Relaxed structures: P-3m1 HfS2(0001) on R3m KNO3(11-20)

9 cells of HfS2(0001) on 4 of KNO3(11-20), with [1-100] along [1-102]; the film is strained by +0.9% and −0.1% in the plane and +0.0% along its normal. The learned potential PET-MAD placed the film on the substrate, for up to three pairs of terminations. DFT then relaxed up to 6 Å on each side of the interface, with the rest of the substrate held and the rest of the film rigid, and the same atoms of each slab alone.

The interface (36 Hf, 28 K, 28 N, 84 O and 72 S atoms), relaxed in r2SCAN+rVV10:
248
Lattice="1.2526 6.1993 0 -15.4271 6.1993 0 0 0 56" pbc="T T F"
O -9.23 4.579 7.464
O -5.06 4.579 7.464
O -0.89 4.579 7.464
O -12.147 10.778 7.464
O -4.384 2.702 8.318
O -0.214 2.702 8.318
K -11.31 6.207 8.325
K -7.14 6.207 8.325
K -2.97 6.207 8.325
K 1.2 6.207 8.325
O -11.471 8.901 8.318
O -7.301 8.901 8.318
N -9.249 3.734 8.387
N -5.079 3.734 8.387
N -0.909 3.734 8.387
N -12.166 9.934 8.387
O -5.778 3.95 9.411
O -1.608 3.95 9.411
O -12.865 10.15 9.411
O -8.695 10.15 9.411
O -13.481 7.015 9.975
O -9.311 7.015 9.975
O -5.141 7.015 9.975
O -0.971 7.015 9.975
O -12.049 5.784 11.039
O -7.879 5.784 11.039
O -3.709 5.784 11.039
O 0.461 5.784 11.039
K -3.597 3.033 11.057
K 0.573 3.033 11.057
N -13.009 6.587 11.052
N -8.839 6.587 11.052
N -4.669 6.587 11.052
N -0.499 6.587 11.052
K -10.684 9.232 11.057
K -6.514 9.232 11.057
O -13.465 6.999 12.143
O -9.295 6.999 12.143
O -5.125 6.999 12.143
O -0.955 6.999 12.143
O -5.747 3.922 12.715
O -1.577 3.922 12.715
O -12.834 10.122 12.715
O -8.664 10.122 12.715
O -4.323 2.677 13.807
O -0.153 2.677 13.807
N -5.282 3.496 13.807
N -1.112 3.496 13.807
K -11.317 6.131 13.807
K -7.147 6.131 13.807
K -2.977 6.131 13.807
K 1.193 6.131 13.807
O -11.41 8.876 13.807
O -7.24 8.876 13.807
N -12.369 9.695 13.807
N -8.199 9.695 13.807
O -5.747 3.922 14.9
O -1.577 3.922 14.9
O -12.834 10.122 14.9
O -8.664 10.122 14.9
O -13.46 7.022 15.433
O -9.29 7.022 15.433
O -5.12 7.022 15.433
O -0.951 7.022 15.433
K -3.603 3.031 16.526
K 0.567 3.031 16.526
O -12.036 5.776 16.526
O -7.867 5.776 16.526
O -3.697 5.776 16.526
O 0.473 5.776 16.526
N -12.996 6.596 16.526
N -8.826 6.596 16.526
N -4.656 6.596 16.526
N -0.486 6.596 16.526
K -10.691 9.231 16.526
K -6.521 9.231 16.526
O -13.46 7.022 17.618
O -9.29 7.022 17.618
O -5.12 7.022 17.618
O -0.951 7.022 17.618
O -5.747 3.922 18.151
O -1.577 3.922 18.151
O -12.834 10.122 18.151
O -8.664 10.122 18.151
O -4.323 2.677 19.244
O -0.153 2.677 19.244
N -5.282 3.496 19.244
N -1.112 3.496 19.244
K -11.317 6.131 19.244
K -7.147 6.131 19.244
K -2.977 6.131 19.244
K 1.193 6.131 19.244
O -11.41 8.876 19.244
O -7.24 8.876 19.244
N -12.369 9.695 19.244
N -8.199 9.695 19.244
O -5.747 3.922 20.336
O -1.577 3.922 20.336
O -12.834 10.122 20.336
O -8.664 10.122 20.336
O -13.451 6.998 20.882
O -9.278 6.998 20.894
O -5.114 7.006 20.907
O -0.948 7.004 20.893
K -3.612 3.028 21.969
K 0.575 3.036 21.952
O -12.029 5.804 22.013
O -7.866 5.79 22.019
O -3.708 5.782 22.026
O 0.469 5.796 22.013
N -12.987 6.614 21.984
N -8.813 6.609 21.992
N -4.659 6.599 22.004
N -0.49 6.602 21.991
K -10.687 9.239 21.963
K -6.539 9.228 21.983
O -5.128 7.043 23.078
O -0.962 7.042 23.063
O -13.448 7.073 23.056
O -9.27 7.076 23.062
O -5.825 3.956 23.6
O -1.617 3.957 23.588
O -12.864 10.182 23.571
O -8.718 10.196 23.584
O -0.143 2.749 24.629
N -9.255 3.833 24.604
N -5.074 3.786 24.592
N -0.856 3.774 24.572
N -12.12 10.028 24.572
K -0.012 0.089 24.705
O -4.359 2.764 24.665
K -11.269 6.344 24.727
K -2.93 6.26 24.731
O -11.403 9.009 24.678
O -7.309 8.999 24.724
K -7.111 6.304 24.753
O -0.797 4.642 25.479
O -9.221 4.731 25.485
O -5.023 4.662 25.491
O -12.078 10.923 25.453
S -8.999 7.12 28.004
S -12.599 7.805 27.987
S -10.158 10.566 28.006
S -13.772 11.267 28.027
S -0.757 2.3 28.052
S -4.294 2.991 28.104
S -7.826 3.676 28.064
S -1.91 5.77 28.086
S -5.438 6.45 28.073
Hf -11.01 6.428 29.433
Hf -8.585 9.195 29.445
Hf -12.156 9.878 29.411
Hf -2.726 1.619 29.536
Hf -0.308 4.364 29.471
Hf -3.878 5.053 29.523
Hf -7.441 5.74 29.484
Hf -14.587 7.123 29.462
Hf -5.028 8.509 29.529
S -2.278 3.687 30.943
S -5.874 4.384 30.948
S -9.445 5.061 30.889
S -12.991 5.733 30.865
S 0.132 6.419 30.922
S -7.047 7.81 30.919
S -10.595 8.496 30.857
S -14.134 9.185 30.876
S -3.46 7.117 30.966
S -0.715 2.294 33.92
S -4.282 2.983 33.92
S -7.85 3.672 33.92
S -1.872 5.738 33.92
S -5.44 6.427 33.92
S -9.007 7.116 33.92
S -12.575 7.805 33.92
S -10.165 10.56 33.92
S -13.732 11.249 33.92
Hf -2.703 1.602 35.351
Hf -0.293 4.357 35.351
Hf -3.861 5.046 35.351
Hf -7.428 5.735 35.351
Hf -10.996 6.423 35.351
Hf -14.563 7.112 35.351
Hf -5.018 8.49 35.351
Hf -8.586 9.179 35.351
Hf -12.153 9.867 35.351
S -2.282 3.665 36.781
S -5.849 4.354 36.781
S -9.417 5.043 36.781
S -12.984 5.732 36.781
S 0.128 6.421 36.781
S -3.439 7.109 36.781
S -7.007 7.798 36.781
S -10.574 8.487 36.781
S -14.142 9.176 36.781
S -0.715 2.294 39.806
S -4.282 2.983 39.806
S -7.85 3.672 39.806
S -1.872 5.738 39.806
S -5.44 6.427 39.806
S -9.007 7.116 39.806
S -12.575 7.805 39.806
S -10.165 10.56 39.806
S -13.732 11.249 39.806
Hf -2.703 1.602 41.236
Hf -0.293 4.357 41.236
Hf -3.861 5.046 41.236
Hf -7.428 5.735 41.236
Hf -10.996 6.423 41.236
Hf -14.563 7.112 41.236
Hf -5.018 8.49 41.236
Hf -8.586 9.179 41.236
Hf -12.153 9.867 41.236
S -2.282 3.665 42.667
S -5.849 4.354 42.667
S -9.417 5.043 42.667
S -12.984 5.732 42.667
S 0.128 6.421 42.667
S -3.439 7.109 42.667
S -7.007 7.798 42.667
S -10.574 8.487 42.667
S -14.142 9.176 42.667
S -0.699 2.288 45.677
S -4.266 2.977 45.677
S -7.834 3.666 45.677
S -1.856 5.732 45.677
S -5.424 6.421 45.677
S -8.991 7.11 45.677
S -12.558 7.799 45.677
S -10.148 10.554 45.677
S -13.716 11.243 45.677
Hf -2.685 1.602 47.106
Hf -0.275 4.358 47.106
Hf -3.843 5.046 47.106
Hf -7.41 5.735 47.106
Hf -10.977 6.424 47.106
Hf -14.545 7.113 47.106
Hf -5 8.491 47.106
Hf -8.567 9.179 47.106
Hf -12.135 9.868 47.106
S -2.268 3.66 48.536
S -5.835 4.349 48.536
S -9.403 5.038 48.536
S -12.97 5.727 48.536
S 0.142 6.415 48.536
S -3.425 7.104 48.536
S -6.993 7.793 48.536
S -10.56 8.482 48.536
S -14.128 9.171 48.536

The strained slab of P-3m1 HfS2(0001) alone (36 Hf and 72 S atoms), relaxed in r2SCAN+rVV10:
108
Lattice="1.2526 6.1993 0 -15.4271 6.1993 0 0 0 33.6" pbc="T T F"
S -0.731 2.317 6.566
S -4.298 3.005 6.567
S -7.863 3.695 6.565
S -1.888 5.761 6.566
S -5.455 6.449 6.566
S -9.022 7.138 6.564
S -12.591 7.827 6.564
S -10.181 10.583 6.562
S -13.749 11.271 6.566
Hf -2.719 1.623 7.996
Hf -0.31 4.377 7.996
Hf -3.877 5.067 7.995
Hf -7.444 5.755 7.996
Hf -11.012 6.446 7.994
Hf -14.58 7.132 7.996
Hf -5.035 8.51 7.999
Hf -8.602 9.201 7.99
Hf -12.169 9.888 7.993
S -2.296 3.69 9.424
S -5.865 4.379 9.424
S -9.433 5.067 9.421
S -12.999 5.756 9.422
S 0.113 6.445 9.424
S -3.453 7.134 9.424
S -7.023 7.824 9.422
S -10.589 8.512 9.421
S -14.155 9.2 9.423
S -0.71 2.31 12.422
S -4.278 2.999 12.422
S -7.845 3.688 12.422
S -1.868 5.754 12.422
S -5.435 6.443 12.422
S -9.003 7.132 12.422
S -12.57 7.821 12.422
S -10.16 10.576 12.422
S -13.728 11.265 12.422
Hf -2.699 1.618 13.852
Hf -0.289 4.373 13.852
Hf -3.856 5.062 13.852
Hf -7.424 5.751 13.852
Hf -10.991 6.439 13.852
Hf -14.559 7.128 13.852
Hf -5.014 8.506 13.852
Hf -8.581 9.195 13.852
Hf -12.149 9.883 13.852
S -2.277 3.681 15.283
S -5.845 4.37 15.283
S -9.412 5.059 15.283
S -12.98 5.748 15.283
S 0.133 6.436 15.283
S -3.435 7.125 15.283
S -7.002 7.814 15.283
S -10.57 8.503 15.283
S -14.137 9.192 15.283
S -0.71 2.31 18.308
S -4.278 2.999 18.308
S -7.845 3.688 18.308
S -1.868 5.754 18.308
S -5.435 6.443 18.308
S -9.003 7.132 18.308
S -12.57 7.821 18.308
S -10.16 10.576 18.308
S -13.728 11.265 18.308
Hf -2.699 1.618 19.738
Hf -0.289 4.373 19.738
Hf -3.856 5.062 19.738
Hf -7.424 5.751 19.738
Hf -10.991 6.439 19.738
Hf -14.559 7.128 19.738
Hf -5.014 8.506 19.738
Hf -8.581 9.195 19.738
Hf -12.149 9.883 19.738
S -2.277 3.681 21.169
S -5.845 4.37 21.169
S -9.412 5.059 21.169
S -12.98 5.748 21.169
S 0.133 6.436 21.169
S -3.435 7.125 21.169
S -7.002 7.814 21.169
S -10.57 8.503 21.169
S -14.137 9.192 21.169
S -0.694 2.304 24.179
S -4.261 2.993 24.179
S -7.829 3.682 24.179
S -1.851 5.748 24.179
S -5.419 6.437 24.179
S -8.986 7.126 24.179
S -12.554 7.815 24.179
S -10.144 10.57 24.179
S -13.711 11.259 24.179
Hf -2.681 1.618 25.608
Hf -0.271 4.373 25.608
Hf -3.838 5.062 25.608
Hf -7.405 5.751 25.608
Hf -10.973 6.44 25.608
Hf -14.54 7.129 25.608
Hf -4.995 8.506 25.608
Hf -8.563 9.195 25.608
Hf -12.13 9.884 25.608
S -2.263 3.676 27.038
S -5.831 4.365 27.038
S -9.398 5.054 27.038
S -12.966 5.742 27.038
S 0.147 6.431 27.038
S -3.421 7.12 27.038
S -6.988 7.809 27.038
S -10.556 8.498 27.038
S -14.123 9.187 27.038
